Relaxed structures from a DFT study of interstitial O in amorphous In-Zn oxide (In:Zn = 1:3)

They can include metastable forms and reference structures, such as a clean host or a free molecule. Learned potentials proposed many of the starting structures, and made any amorphous part.

A periodic cell (In18O82Zn54, charge -1, net moment 1 μB), relaxed in HSE06:
154
Lattice="12.3486 0 0 0 12.3486 0 0 0 12.3486" pbc="T T T"
In 12.255 11.592 0.045
O 7.329 10.849 0.114
O 6.088 6.815 0.238
In 11.696 2.216 0.328
O 3.44 5.128 0.346
In 7.105 8.703 0.318
O 7.998 1.517 0.442
O 3.798 11.473 0.385
In 5.873 1.879 0.459
O 11.287 9.9 0.507
O 0.949 7.379 0.588
O 3.503 2.325 0.706
O 0.968 0.815 0.861
O 0.839 3.637 1
O 9.042 8.101 0.953
Zn 11.847 6.3 1.221
Zn 4.47 6.497 1.265
Zn 9.925 4.086 1.535
O 8.164 4.944 1.595
O 3.46 8.195 1.58
Zn 4.237 3.91 1.724
Zn 9.868 9.763 1.693
O 5.739 0.311 2.004
Zn 9.069 1.194 2.09
Zn 7.079 11.188 2.148
O 10.617 2.374 2.188
O 5.897 3.05 2.249
Zn 8.954 6.642 2.213
Zn 1.591 8.205 2.235
O 9.049 11.559 2.21
Zn 3.914 11.93 2.275
In 1.774 2.406 2.391
O 6.673 9.189 2.463
O 10.7 5.514 2.589
Zn 7.519 3.774 2.996
In 4.766 8.571 3.159
O 2.687 0.763 3.34
O 4.879 6.297 3.275
O 0.382 6.965 3.286
O 0.991 9.676 3.328
O 3.245 3.658 3.381
Zn 6.404 1.389 3.465
O 3.979 10.487 3.54
O 11.774 12.307 3.452
O 10.022 9.343 3.604
O 8.246 1.994 3.743
Zn 1.173 11.689 3.768
Zn 11.393 1.779 3.901
Zn 10.194 11.35 3.884
O 8.234 7.056 3.981
Zn 8.056 8.983 4.005
O 0.526 3.072 4.104
In 12.287 5.105 4.088
O 6.792 11.848 4.139
Zn 6.439 6.298 4.43
In 11.774 8.455 4.397
Zn 3.805 2.133 4.46
Zn 3.578 5.261 4.535
O 7.538 4.698 4.692
Zn 2.401 9.498 4.795
Zn 5.264 10.903 4.873
Zn 9.248 5.724 5.015
O 3.844 8.233 5.006
O 5.652 2.033 5.16
O 1.728 5.277 5.322
O 6.744 9.599 5.408
Zn 8.702 1.567 5.646
O 1.719 11.2 5.606
O 10.697 1.616 5.712
O 10.862 4.927 5.696
O 9.655 11.225 5.737
Zn 1.515 3.352 5.887
O 0.903 8.526 5.889
O 10.401 7.737 5.979
O 4.614 4.515 6.119
O 2.935 2.043 6.197
In 6.618 3.659 6.188
Zn 5.185 8.53 6.321
O 6.264 6.862 6.355
Zn 1.498 6.816 6.519
Zn 7.834 10.921 6.453
Zn 2.76 0.119 6.583
Zn 5.712 0.711 6.557
O 4.567 11.522 6.583
Zn 10.153 9.484 6.742
O 8.645 3.187 6.843
Zn 10.831 0.002 6.908
O 7.602 0.435 7.006
Zn 0.843 10.184 6.999
In 10.969 3.16 7.121
Zn 7.852 7.705 7.062
Zn 10.691 6.245 7.397
Zn 3.976 3.021 7.524
O 0.78 3.348 7.714
O 8.41 9.424 7.682
O 11.426 10.611 7.696
In 4.918 5.866 7.753
O 2.918 6.493 7.849
O 8.75 6.324 8.033
O 0.171 6.442 8.048
O 6.415 4.19 8.199
O 4.782 8.766 8.152
O 1.842 0.099 8.259
O 5.216 1.576 8.255
Zn 4.938 10.642 8.341
O 11.1 1.331 8.361
O 1.549 9.312 8.646
In 8.464 4.175 8.738
O 10.564 4.437 8.735
Zn 1.795 4.998 8.689
Zn 3.11 8.144 8.891
Zn 0.096 8.038 8.977
In 7.071 0.833 9.135
In 0.745 1.599 9.142
O 3.693 4.12 9.068
O 6.557 11.165 9.356
Zn 8.114 9.989 9.546
O 5.758 6.296 9.64
Zn 11.008 10.673 9.632
Zn 4.057 1.001 9.69
Zn 7.71 6.719 9.739
O 8.519 2.148 9.756
In 1.859 10.996 9.824
O 3.888 11.344 9.851
Zn 10.181 0.981 10.038
Zn 5.411 4.228 10.028
O 9.278 11.502 10.085
O 11.295 8.808 10.251
O 0.051 11.942 10.291
O 2.503 1.667 10.573
In 11.428 4.674 10.623
O 1.287 5.125 10.602
O 0.064 2.761 10.729
O 8.293 5.087 10.657
O 8.131 8.372 10.674
O 3.107 7.836 10.831
O 5.695 0.916 10.949
Zn 5.018 7.492 10.89
In 5.499 11.22 11.342
Zn 9.882 7.825 11.413
Zn 8.385 3.019 11.53
O 6.225 3.618 11.635
In 2.185 3.504 11.658
O 5.252 9.222 11.741
O 11.038 6.346 11.776
Zn 2.173 6.442 11.751
Zn 0.149 8.739 11.848
O 1.532 10.169 11.77
O 10.566 0.562 12.013
O 10.207 3.594 12.033
Zn 8.781 12.069 12.08
Zn 2.727 0.644 12.282
Zn 7.137 5.231 12.289
Zn 3.288 9.425 12.317

A periodic cell (In18O81Zn54), relaxed in r2SCAN:
153
Lattice="12.3486 0 0 0 12.3486 0 0 0 12.3486" pbc="T T T"
O 7.335 10.833 0.129
In -0.001 11.563 0.142
O 3.495 5.16 0.219
O 6.034 6.82 0.225
In 5.742 1.825 0.286
In 11.689 2.235 0.333
In 7.073 8.684 0.322
O 7.877 1.362 0.505
O 3.317 2.471 0.57
O 0.909 7.29 0.606
O 11.464 9.806 0.57
O 4.577 12.327 0.574
O 0.956 0.931 0.92
O 9.02 8.008 0.923
O 0.617 3.895 1.082
Zn 12.161 5.768 1.218
Zn 4.437 6.468 1.28
Zn 9.88 4.041 1.545
Zn 4.189 3.92 1.636
O 8.136 4.946 1.594
O 3.374 8.137 1.58
Zn 9.934 9.657 1.638
Zn 9.054 1.105 2.111
O 5.819 2.881 2.134
Zn 7.109 11.089 2.098
O 10.562 2.327 2.181
Zn 1.457 8.216 2.216
O 9.041 11.466 2.233
In 1.736 2.521 2.315
Zn 9.088 6.616 2.261
Zn 4.015 12 2.392
O 6.649 9.11 2.464
O 10.71 5.436 2.612
Zn 7.435 3.732 2.901
In 4.691 8.542 3.158
O 5.909 12.073 3.206
O 2.708 0.843 3.304
O 3.261 3.714 3.341
O 4.853 6.273 3.272
O 0.412 6.953 3.405
O 0.931 9.668 3.356
O 11.78 12.292 3.377
Zn 6.376 1.501 3.5
O 3.811 10.427 3.491
O 10.012 9.276 3.565
O 8.236 1.954 3.735
Zn 1.192 11.7 3.731
Zn 11.404 1.754 3.884
Zn 10.254 11.279 3.865
O 8.294 6.979 4.026
Zn 8.067 8.931 3.961
O 0.532 3.05 4.124
In 12.277 5.092 4.14
Zn 6.457 6.288 4.339
Zn 3.745 2.167 4.459
In 11.757 8.452 4.467
O 7.421 4.594 4.635
Zn 3.565 5.273 4.564
Zn 5.238 10.997 4.715
Zn 2.373 9.49 4.817
Zn 9.165 5.443 4.979
O 3.844 8.217 5.067
O 5.6 2.106 5.169
O 6.764 9.806 5.241
O 1.74 5.259 5.383
Zn 8.716 1.65 5.635
O 1.74 11.244 5.555
O 10.705 1.64 5.712
O 10.828 4.918 5.74
O 9.703 11.228 5.713
Zn 1.493 3.332 5.912
O 0.882 8.599 5.99
O 10.301 7.793 6.072
O 4.573 4.597 6.247
O 6.403 6.972 6.222
Zn 5.356 8.676 6.183
O 2.947 2.084 6.25
In 6.558 3.675 6.286
Zn 7.881 10.926 6.45
Zn 2.786 0.148 6.548
Zn 5.66 0.722 6.5
Zn 1.565 6.877 6.486
O 4.589 11.492 6.503
Zn 8.19 7.67 6.73
Zn 10.234 9.556 6.827
Zn 10.843 0.027 6.897
O 7.595 0.463 6.878
O 8.619 3.24 6.882
Zn 0.911 10.361 7.085
In 10.948 3.168 7.163
Zn 10.687 6.262 7.417
Zn 3.908 3.143 7.623
In 5.002 6.174 7.646
O 8.409 9.412 7.618
O 0.772 3.341 7.753
O 11.448 10.692 7.755
O 2.92 6.452 7.907
O 8.726 6.322 7.998
O 0.185 6.464 7.988
O 4.809 8.658 8.041
O 5.258 1.685 8.138
O 1.715 12.299 8.14
O 6.42 4.33 8.277
Zn 5.021 10.561 8.253
O 11.086 1.335 8.396
Zn 1.625 5.066 8.606
O 1.594 9.373 8.713
In 8.471 4.266 8.843
O 10.573 4.473 8.773
Zn 0.137 8.082 8.921
Zn 3.104 8.166 8.876
In 7.148 0.864 9.005
In 0.745 1.508 9.129
O 6.635 11.148 9.234
O 3.568 3.844 9.428
Zn 7.525 6.888 9.492
Zn 8.179 9.953 9.495
Zn 4.145 1.043 9.593
O 5.631 6.356 9.653
Zn 11.041 10.599 9.712
O 4.008 11.34 9.74
O 8.567 2.197 9.758
In 1.968 11.071 9.898
Zn 5.385 4.307 10.027
Zn 10.188 0.937 10.065
O 9.294 11.481 10.101
O 11.242 8.717 10.165
O 0.079 11.843 10.371
O 2.506 1.373 10.502
O 1.252 5.186 10.545
In 11.479 4.635 10.638
O 5.829 0.965 10.719
O 8.362 5.506 10.695
O 8.001 8.388 10.653
O 0.197 2.752 10.764
O 3.038 7.914 10.841
Zn 4.958 7.536 10.961
In 5.59 11.252 11.234
In 2.343 3.471 11.287
Zn 9.419 7.158 11.394
Zn 8.343 2.828 11.611
O 6.368 3.617 11.565
Zn 2.164 6.441 11.739
O 5.157 9.312 11.824
O 11.071 6.298 11.853
Zn 11.909 8.206 11.904
O 10.582 0.529 12.041
O 10.127 3.559 11.989
O 2.095 10.865 12.071
Zn 8.825 11.994 12.08
Zn 2.736 0.543 12.335
Zn 7.159 5.273 12.261
Zn 3.208 9.303 12.33

A periodic cell (In18O82Zn54, charge -2), relaxed in r2SCAN:
154
Lattice="12.3486 0 0 0 12.3486 0 0 0 12.3486" pbc="T T T"
Zn 3.291 9.429 0.074
O 7.356 10.85 0.08
In 12.266 11.603 0.138
O 6.112 6.795 0.246
In 11.732 2.278 0.271
O 3.508 5.211 0.255
In 7.14 8.688 0.284
O 8.061 1.491 0.446
O 11.21 9.915 0.448
O 3.812 11.488 0.434
In 5.957 1.816 0.529
O 3.344 2.454 0.598
O 0.967 7.31 0.674
O 0.957 0.908 0.879
O 9.065 8.007 0.934
O 0.731 3.895 0.958
Zn 12.125 5.816 1.044
Zn 4.491 6.545 1.305
Zn 9.915 4.058 1.545
Zn 4.214 3.977 1.624
O 8.19 4.929 1.64
O 3.469 8.218 1.676
Zn 9.855 9.681 1.69
O 5.81 0.257 2.089
Zn 9.13 1.182 2.085
O 10.659 2.376 2.161
O 5.785 3.06 2.177
Zn 7.109 11.127 2.164
O 9.058 11.555 2.167
In 1.766 2.555 2.303
Zn 9.123 6.598 2.296
Zn 1.564 8.181 2.318
Zn 3.964 11.909 2.35
O 6.711 9.175 2.358
O 10.833 5.482 2.505
Zn 7.405 3.679 2.922
O 2.693 0.835 3.263
O 4.893 6.308 3.313
In 4.795 8.546 3.31
O 0.933 9.744 3.3
O 11.764 12.336 3.346
O 3.261 3.724 3.353
O 0.444 7.057 3.515
O 9.929 9.338 3.605
Zn 6.587 1.052 3.683
O 8.292 1.992 3.734
O 3.966 10.474 3.654
Zn 1.181 11.768 3.709
Zn 10.201 11.355 3.822
Zn 11.437 1.796 3.884
Zn 7.993 8.839 3.929
O 0.552 3.104 4.088
In 12.288 5.16 4.105
O 8.353 6.895 4.086
Zn 3.813 2.142 4.401
Zn 6.48 6.327 4.428
Zn 3.575 5.317 4.549
In 11.716 8.537 4.491
O 7.027 11.629 4.501
O 7.303 4.567 4.625
Zn 2.326 9.562 4.788
Zn 5.359 10.809 4.945
O 6.259 8.99 4.967
O 5.623 1.957 5.137
O 3.493 8.009 5.07
Zn 9.044 5.245 5.171
O 1.75 5.29 5.361
O 1.691 11.302 5.548
O 10.744 1.718 5.714
Zn 8.758 1.757 5.659
O 10.862 4.968 5.704
O 9.825 11.326 5.71
Zn 1.591 3.369 5.848
O 0.843 8.691 5.995
O 10.342 7.909 6.077
O 2.961 2.033 6.213
In 6.459 3.602 6.23
Zn 7.929 11.201 6.19
O 4.475 4.449 6.269
Zn 1.711 7.004 6.348
Zn 4.958 8.307 6.294
O 6.258 6.725 6.399
Zn 2.805 0.118 6.572
Zn 5.717 0.666 6.578
O 4.582 11.467 6.623
O 8.657 3.479 6.706
Zn 10.129 9.633 6.815
Zn 10.88 0.088 6.929
Zn 7.856 7.765 6.879
O 7.666 0.662 7.027
In 11.076 3.247 7.125
Zn 0.864 10.386 7.087
Zn 10.661 6.378 7.317
O 8.195 9.609 7.412
Zn 3.843 3.011 7.688
O 0.848 3.357 7.712
In 4.938 5.87 7.821
O 11.401 10.698 7.799
O 2.908 6.438 7.893
O 0.164 6.504 7.918
O 8.718 6.427 7.983
O 4.76 8.667 8.138
O 1.723 12.262 8.169
O 5.19 1.56 8.252
O 6.387 4.138 8.27
Zn 4.965 10.546 8.338
O 11.101 1.399 8.382
Zn 1.53 5.127 8.539
In 8.467 4.272 8.721
O 10.573 4.511 8.698
O 1.559 9.316 8.676
Zn 0.074 8.071 8.906
Zn 3.074 8.112 8.935
In 7.078 0.874 9.149
In 0.749 1.48 9.154
O 6.548 11.19 9.335
O 3.647 3.864 9.447
Zn 8.111 10.027 9.397
Zn 4.093 0.951 9.706
O 8.545 2.216 9.72
O 5.743 6.257 9.714
Zn 7.679 6.811 9.686
Zn 11.018 10.662 9.735
O 3.913 11.288 9.843
In 1.885 10.95 9.925
Zn 10.151 0.99 10.03
O 9.268 11.52 10.05
Zn 5.46 4.182 10.122
O 11.319 8.785 10.261
O 0.079 11.935 10.354
O 2.469 1.444 10.536
O 1.273 5.227 10.503
In 11.443 4.697 10.574
O 8.351 5.233 10.635
O 8.177 8.449 10.596
O 0.181 2.811 10.691
O 3.092 7.882 10.87
O 5.697 0.924 10.982
Zn 4.978 7.445 10.964
In 2.334 3.536 11.314
Zn 9.886 7.759 11.393
In 5.514 11.2 11.351
Zn 8.396 3.008 11.531
O 6.387 3.583 11.665
O 11.127 6.351 11.747
Zn 2.165 6.46 11.749
O 5.242 9.204 11.762
Zn 0.106 8.654 11.935
O 1.506 10.132 11.886
O 10.585 0.59 11.986
O 10.204 3.612 11.989
Zn 8.834 12.03 12.101
Zn 2.736 0.657 12.343
Zn 7.234 5.262 12.298

A periodic cell (In18O82Zn54, charge -2), relaxed in HSE06:
154
Lattice="12.3486 0 0 0 12.3486 0 0 0 12.3486" pbc="T T T"
Zn 2.723 0.666 0.004
Zn 3.3 9.434 0.077
O 7.374 10.841 0.058
In 12.259 11.638 0.111
In 11.733 2.313 0.223
O 3.543 5.236 0.284
O 6.123 6.806 0.251
In 7.154 8.683 0.284
O 8.102 1.501 0.41
O 3.824 11.506 0.433
In 6.026 1.794 0.515
O 3.267 2.482 0.579
O 11.279 9.957 0.555
O 0.963 7.316 0.679
O 0.929 0.926 0.865
O 0.701 3.904 0.973
Zn 12.123 5.799 0.998
O 9.073 8.024 0.952
Zn 4.501 6.562 1.328
Zn 9.945 4.081 1.494
Zn 4.219 3.934 1.578
O 8.206 4.922 1.628
O 3.468 8.238 1.695
Zn 9.866 9.689 1.716
O 5.836 0.253 2.085
Zn 9.152 1.185 2.062
O 10.664 2.388 2.126
O 5.796 3.038 2.136
Zn 7.124 11.124 2.122
O 9.059 11.559 2.179
In 1.741 2.568 2.281
Zn 9.132 6.586 2.314
Zn 1.548 8.177 2.329
Zn 3.979 11.918 2.342
O 6.72 9.181 2.352
O 10.848 5.493 2.496
Zn 7.399 3.677 2.901
O 2.668 0.825 3.23
O 3.274 3.674 3.32
O 4.89 6.344 3.334
In 4.804 8.567 3.3
O 0.932 9.745 3.331
O 11.74 0.018 3.41
O 0.449 7.06 3.55
O 9.955 9.341 3.635
Zn 6.612 1.033 3.692
O 8.298 1.994 3.717
O 3.981 10.483 3.652
Zn 1.153 11.787 3.721
Zn 10.19 11.356 3.841
Zn 11.415 1.84 3.875
Zn 8.01 8.828 3.915
O 0.547 3.13 4.076
In 12.272 5.172 4.106
O 8.368 6.893 4.11
Zn 3.791 2.092 4.38
Zn 6.488 6.364 4.447
Zn 3.615 5.225 4.492
In 11.742 8.535 4.521
O 7.026 11.634 4.548
O 7.249 4.581 4.587
Zn 2.338 9.632 4.773
O 6.253 8.964 4.945
Zn 5.368 10.799 4.948
O 5.609 1.95 5.121
O 3.497 8.073 5.089
Zn 9.007 5.173 5.222
O 1.781 5.295 5.304
O 1.66 11.311 5.574
Zn 8.749 1.773 5.657
O 10.727 1.752 5.721
O 10.867 4.969 5.723
O 9.816 11.336 5.732
Zn 1.608 3.385 5.828
O 0.872 8.639 6.023
Zn 1.996 7.073 6.113
O 10.402 7.925 6.101
O 2.955 2.024 6.198
In 6.417 3.615 6.185
Zn 7.934 11.22 6.231
O 4.453 4.448 6.257
Zn 4.986 8.32 6.309
O 6.223 6.72 6.431
Zn 2.797 0.112 6.588
Zn 5.715 0.671 6.569
O 8.574 3.517 6.635
O 4.585 11.465 6.619
Zn 10.111 9.64 6.823
Zn 10.905 0.087 6.91
Zn 7.826 7.746 6.924
O 7.654 0.678 7.042
In 11.128 3.24 7.126
Zn 0.864 10.329 7.093
Zn 10.645 6.395 7.317
O 8.186 9.59 7.424
Zn 3.845 2.984 7.685
O 0.862 3.386 7.684
In 4.897 5.837 7.829
O 2.869 6.459 7.843
O 11.414 10.689 7.79
O 8.704 6.391 7.978
O 4.733 8.682 8.138
O 6.347 4.117 8.237
O 1.759 12.273 8.204
O 5.169 1.528 8.258
Zn 4.956 10.555 8.342
O 11.143 1.372 8.367
O 12.238 6.357 8.387
Zn 1.505 5.173 8.526
In 8.416 4.233 8.681
O 10.478 4.311 8.731
O 1.539 9.303 8.71
Zn 3.067 8.105 8.941
Zn 0.08 8.076 9.011
In 7.044 0.858 9.146
In 0.753 1.462 9.175
O 6.543 11.183 9.343
O 3.658 3.87 9.423
Zn 8.104 10.018 9.418
Zn 4.088 0.913 9.719
O 8.499 2.187 9.697
O 5.718 6.257 9.694
Zn 7.675 6.771 9.701
Zn 11.029 10.693 9.719
In 1.89 10.944 9.929
O 3.913 11.261 9.865
Zn 10.126 1.015 9.985
O 9.269 11.521 10.034
Zn 5.468 4.18 10.116
O 11.307 8.853 10.341
O 0.102 11.939 10.348
O 2.475 1.442 10.535
In 11.487 4.761 10.47
O 1.333 5.215 10.528
O 8.279 5.162 10.609
O 8.17 8.418 10.598
O 0.208 2.84 10.658
O 3.102 7.878 10.874
O 5.699 0.9 10.995
Zn 4.984 7.441 10.976
In 2.337 3.523 11.273
Zn 9.906 7.784 11.412
In 5.515 11.188 11.359
Zn 8.425 3.048 11.485
O 6.367 3.565 11.668
O 11.123 6.341 11.714
Zn 2.19 6.455 11.78
O 5.258 9.204 11.779
O 10.598 0.615 11.941
O 10.237 3.648 11.937
O 1.527 10.167 11.888
Zn 0.126 8.706 11.985
Zn 8.838 12.046 12.052
Zn 7.203 5.243 12.313

A periodic cell (In18O81Zn54), relaxed in r2SCAN:
153
Lattice="12.3486 0 0 0 12.3486 0 0 0 12.3486" pbc="T T T"
O 7.326 10.81 0.116
In 12.251 11.616 0.142
O 6.091 6.78 0.182
In 5.697 1.838 0.269
In 11.71 2.245 0.306
O 3.467 5.154 0.287
In 7.11 8.643 0.308
O 7.848 1.37 0.462
O 3.51 2.444 0.536
O 11.272 9.909 0.504
O 4.43 12.175 0.531
O 0.944 7.424 0.584
O 1.012 0.831 0.889
O 0.856 3.667 0.92
O 9.038 8.034 1.003
Zn 11.85 6.32 1.247
Zn 4.51 6.447 1.258
Zn 9.88 4.085 1.478
O 8.13 4.98 1.588
O 3.432 8.107 1.587
Zn 4.192 3.919 1.684
Zn 9.871 9.702 1.708
Zn 9.055 1.147 2.053
O 5.82 2.843 2.149
Zn 7.085 11.089 2.079
O 10.58 2.364 2.155
Zn 1.566 8.231 2.258
O 8.995 11.515 2.269
In 1.743 2.463 2.365
Zn 8.994 6.622 2.398
O 6.636 9.119 2.436
Zn 3.966 11.935 2.379
O 10.697 5.456 2.561
Zn 7.409 3.736 2.836
In 4.724 8.518 3.178
O 5.852 12.063 3.166
O 2.684 0.795 3.315
O 4.867 6.236 3.259
O 0.335 6.984 3.276
O 0.922 9.674 3.344
O 3.263 3.665 3.373
O 11.759 12.317 3.364
Zn 6.422 1.459 3.481
O 3.784 10.388 3.507
O 9.999 9.336 3.621
O 8.264 1.957 3.73
Zn 1.15 11.674 3.743
Zn 11.373 1.779 3.874
Zn 10.219 11.334 3.888
Zn 8.03 8.975 3.957
O 0.515 3.067 4.099
In 12.245 5.11 4.07
O 8.243 7.06 4.14
Zn 6.465 6.31 4.348
Zn 3.748 2.105 4.462
Zn 3.563 5.28 4.541
In 11.752 8.463 4.455
O 7.314 4.555 4.589
Zn 5.203 11.004 4.712
Zn 2.393 9.479 4.821
O 3.861 8.189 5.066
O 5.582 1.997 5.15
O 6.719 9.836 5.237
Zn 9.054 4.796 5.313
O 1.706 5.29 5.304
Zn 8.717 1.585 5.637
O 1.686 11.218 5.573
O 10.708 1.655 5.716
O 10.889 4.853 5.736
O 9.669 11.281 5.739
Zn 1.542 3.378 5.864
O 0.924 8.546 5.94
O 10.39 7.819 6.076
O 2.929 2.06 6.241
In 6.41 3.609 6.229
O 4.491 4.568 6.236
O 6.377 6.95 6.236
Zn 5.363 8.659 6.212
Zn 2.733 0.133 6.55
Zn 5.621 0.665 6.534
Zn 1.56 6.832 6.513
Zn 8.264 7.578 6.537
Zn 7.848 10.914 6.463
O 4.527 11.457 6.508
O 8.577 3.329 6.692
Zn 10.201 9.567 6.817
Zn 10.854 0.023 6.9
O 7.567 0.468 6.897
Zn 0.887 10.253 7.064
In 11.117 3.137 7.177
Zn 10.711 6.239 7.362
In 5.023 6.133 7.649
O 8.38 9.35 7.564
Zn 3.837 3.103 7.67
O 0.866 3.322 7.742
O 11.448 10.672 7.751
O 8.757 6.272 7.888
O 2.932 6.402 7.894
O 0.186 6.425 8.008
O 4.761 8.651 8.05
O 5.184 1.618 8.165
O 6.373 4.222 8.22
O 1.748 12.288 8.187
Zn 4.927 10.544 8.274
O 11.109 1.312 8.38
In 8.45 4.207 8.734
O 10.567 4.413 8.72
Zn 1.708 5.019 8.689
O 1.537 9.287 8.705
Zn 3.077 8.106 8.87
In 7.096 0.82 9.028
Zn 0.073 8 8.978
In 0.758 1.486 9.163
O 6.575 11.107 9.221
O 3.534 3.872 9.445
Zn 8.141 9.941 9.425
Zn 7.739 6.832 9.542
Zn 4.081 0.985 9.621
O 5.776 6.325 9.601
O 8.536 2.163 9.691
Zn 11.003 10.658 9.683
O 3.931 11.288 9.813
In 1.891 10.983 9.889
Zn 10.172 0.985 10.049
Zn 5.39 4.288 10.013
O 9.249 11.502 10.053
O 11.304 8.785 10.276
O 0.054 11.884 10.368
O 2.474 1.41 10.548
In 11.379 4.666 10.632
O 1.194 5.173 10.579
O 8.379 5.282 10.573
O 8.142 8.4 10.648
O 5.783 0.908 10.742
O 0.097 2.747 10.702
O 3.098 7.75 10.804
Zn 5.022 7.455 10.894
In 5.562 11.196 11.245
In 2.258 3.491 11.423
Zn 9.84 7.737 11.42
Zn 8.303 2.866 11.538
O 6.343 3.609 11.563
O 11.014 6.31 11.831
Zn 2.123 6.387 11.786
O 5.182 9.234 11.776
Zn 0.155 8.778 11.851
O 1.681 10.243 11.915
O 10.535 0.568 12.027
O 10.106 3.522 11.978
Zn 8.777 12.015 12.033
Zn 7.268 5.275 12.176
Zn 2.758 0.656 12.346
Zn 3.248 9.155 12.263
